Relaxed crystal structures

Ag2BaHg2O4 (P4/nbm), relaxed in PBE:
{"group": "P4/nbm", "origin": 2, "cell": {"a": 6.958, "c": 7.121}, "sites": [["Ag", "4e", 0, 0, 0], ["Ba", "2b", 0.25, 0.25, 0.5], ["Hg", "4h", 0.75, 0.25, 0.2773], ["O", "8m", 0.0444, 0.9556, 0.2888]]}
